Relaxed surfaces of Hf4ZrC5 (I4/m)

Miller indices refer to the conventional cell with roughly a = 7.4 Å, c = 4.7 Å. A slab's termination, or an adsorbate's site, needn't be the most stable one. Unless it was free, the lattice is the bulk crystal's, which may come from another functional.

A (310) slab (20 C, 16 Hf and 4 Zr atoms), relaxed in RPBE:
40
Lattice="4.6885 0 0 2.3443 11.7231 0 0 0 22.056" pbc="T T F"
C 2.344 2.328 7.512
C 4.689 4.689 7.508
C 2.344 7.05 7.504
C 4.689 9.38 7.511
C 2.344 11.721 7.496
Hf 4.689 2.338 7.612
Zr 2.344 4.689 7.578
Hf 4.689 7.043 7.604
Hf 2.344 9.381 7.608
Hf 4.689 11.719 7.607
C 4.689 7.033 9.838
Zr 0 0 9.88
C 2.344 0 9.855
Hf 2.344 2.348 9.877
C 4.689 2.355 9.852
C 2.344 4.689 9.853
Hf 4.689 4.69 9.869
Hf 2.344 7.03 9.872
C 2.344 9.369 9.854
Hf 4.689 9.38 9.878
C 0 0.001 12.218
Hf 2.344 0.004 12.184
C 2.344 2.344 12.203
Hf 4.689 2.344 12.187
Hf 2.344 4.686 12.179
C 4.689 4.678 12.204
C 2.344 7.034 12.201
Zr 4.689 7.034 12.176
Hf 2.344 9.377 12.178
C 4.689 9.388 12.202
Hf 4.689 4.696 14.444
Hf 2.344 7.038 14.449
Hf 4.689 9.376 14.448
Zr 2.344 2.345 14.478
C 4.689 2.345 14.548
C 2.344 4.706 14.544
C 2.344 9.377 14.545
Hf 2.344 11.714 14.452
C 4.689 7.036 14.56
C 4.689 11.707 14.552

A (310) slab with H added as an adsorbate (40 C, 1 H, 32 Hf and 8 Zr atoms), relaxed in RPBE with the first 40 atoms held:
81
Lattice="9.377 0 0 2.3443 11.7231 0 0 0 22.056" pbc="T T F"
C 2.344 11.721 6.246
C 7.033 11.721 6.246
C 2.344 2.328 6.262
C 7.033 2.328 6.262
Zr 2.344 4.689 6.328
C 4.689 4.689 6.258
Zr 7.033 4.689 6.328
C 9.377 4.689 6.258
C 2.344 7.05 6.254
C 7.033 7.05 6.254
C 4.689 9.38 6.261
C 9.377 9.38 6.261
Hf 4.689 2.338 6.362
Hf 9.377 2.338 6.362
Hf 4.689 7.043 6.354
Hf 9.377 7.043 6.354
Hf 2.344 9.381 6.358
Hf 7.033 9.381 6.358
Hf 4.689 11.719 6.357
Hf 9.377 11.719 6.357
Zr 0 0 8.63
C 2.344 0 8.605
Zr 4.689 0 8.63
C 7.033 0 8.605
Hf 2.344 2.348 8.627
Hf 7.033 2.348 8.627
C 4.689 2.355 8.602
C 9.377 2.355 8.602
C 2.344 4.689 8.603
Hf 4.689 4.69 8.619
C 7.033 4.689 8.603
Hf 9.377 4.69 8.619
Hf 2.344 7.03 8.622
C 4.689 7.033 8.588
Hf 7.033 7.03 8.622
C 9.377 7.033 8.588
C 2.344 9.369 8.604
Hf 4.689 9.38 8.628
C 7.033 9.369 8.604
Hf 9.377 9.38 8.628
Hf 2.343 0.013 10.929
Hf 7.034 0.006 10.933
Hf 4.689 2.335 10.931
Hf 9.376 2.342 10.935
Hf 2.341 4.681 10.93
Hf 7.036 4.681 10.93
Zr 4.688 7.034 10.936
Zr 9.377 7.034 10.914
Hf 2.341 9.383 10.928
Hf 7.036 9.383 10.929
C 0 0.001 10.966
C 4.689 0.003 10.967
C 2.344 2.343 10.952
C 7.033 2.343 10.951
C 4.689 4.682 10.966
C 9.377 4.676 10.952
C 2.346 7.034 10.963
C 7.03 7.034 10.964
C 4.689 9.385 10.964
C 9.377 9.39 10.95
Zr 2.34 2.341 13.227
Zr 7.037 2.339 13.227
Hf 4.688 4.643 13.182
Hf 9.377 4.685 13.19
Hf 2.296 7.038 13.187
Hf 7.081 7.037 13.187
Hf 4.688 9.428 13.186
Hf 9.377 9.387 13.194
Hf 7.037 11.719 13.199
Hf 11.717 11.721 13.199
C 4.689 2.343 13.296
C 9.377 2.342 13.296
C 2.339 4.7 13.291
C 7.039 4.699 13.291
C 9.378 7.035 13.301
C 2.34 9.381 13.293
C 7.038 9.381 13.293
C 4.69 11.708 13.297
C 9.378 11.709 13.299
C 4.69 7.033 13.369
H 4.685 7.068 14.497
